Computed properties of HfPdZnSi2 (I-4m2)

This crystal was modelled from HfPdCuSi2 (I-4m2; itself a constructed crystal) by replacing Cu by Zn.

Our DFT code relaxed the cell in r2SCAN, with our DFT code's soft PAW datasets, plane waves to 500 eV, Gaussian smearing of 0.1 eV. A copy was also relaxed with the hybrid HSE06 (our DFT code).

Computing times, on virtual CPUs of a shared AMD EPYC server
Method | k-points | One run
r2SCAN (our DFT code) | 10×10×10 | 57 s on 1 CPU
LAK (VASP) | 10×10×10 | not given
r2SCAN-L (VASP) | 10×10×10 | not given
HSE06 (our DFT code) | 8×8×8 | 50 s on 4 CPUs
One run is the wall time to compute the 5-atom cell from scratch, at fixed geometry with those k-points, plus any analysis of its bands, orbitals and charges, which differs between methods.

The plasma energy is the unscreened one, from the bands' slopes on the Fermi surface, which was sampled on a fine grid of its own, and not on the k-mesh. It is not the plasmon's energy, which is shifted by transitions between bands. Among metals that have been measured, Drude fits to optical data mostly come within 10% of such values for simple and noble metals. They are up to about 40% lower for transition metals and their compounds, and lower still for strongly correlated ones. The mean over directions is a root mean square. Spin-orbit coupling can matter with Hf: in tests on metals with 5d elements, it lowered the plasma energy by 5% typically and 17% at most. The resistivity is only the part that phonons cause in a perfect, ordered crystal, by the Boltzmann equation with harmonic phonons and no thermal expansion. In tests, half of 74 compounds measured 1.1 to 2 times r2SCAN's value, or 1.2 to 2.1 times PBEsol's, in part from their defects. A quarter measured more, carbides often several times as much, and a few about a third less than was computed. Spin-orbit coupling is left out, and can matter with Hf: in tests with Ta, W, Re, Ir and Pt, leaving it out put the resistivity 4 to 36% low. The mean over directions is the inverse of the mean conductivity, and is near a polycrystal's value. HSE06 tends to make a metal's bands too wide and its moments too large, so a GGA is often nearer to measurement.

The crystal is tetragonal (I-4m2). Its primitive cell in POSCAR format:
HfPdZnSi2
1.0
0 -3.7622 0
-3.7622 0 0
1.8811 -1.8811 -5.3857
Si Zn Pd Hf
2 1 1 1
Direct
0.3959 0.6041 0.2082
0.6041 0.3959 0.7918
0.75 0.75 0.5
0.25 0.25 0.5
0 0 0

Property | r2SCAN | HSE06
Formation energy (eV/atom) | −0.481 | −0.542
Volume per atom (Å³) | 15.25 | 15.34
Resistivity from phonons at 300 K (mean over directions), in μΩ cm | 37.8 | n/a
Drude plasma energy (mean over directions), in eV | 3.02 | n/a

It has no band gap in r2SCAN. It has none in HSE06 either.

At 0 K, r2SCAN finds no imaginary vibration in a supercell of 320 atoms.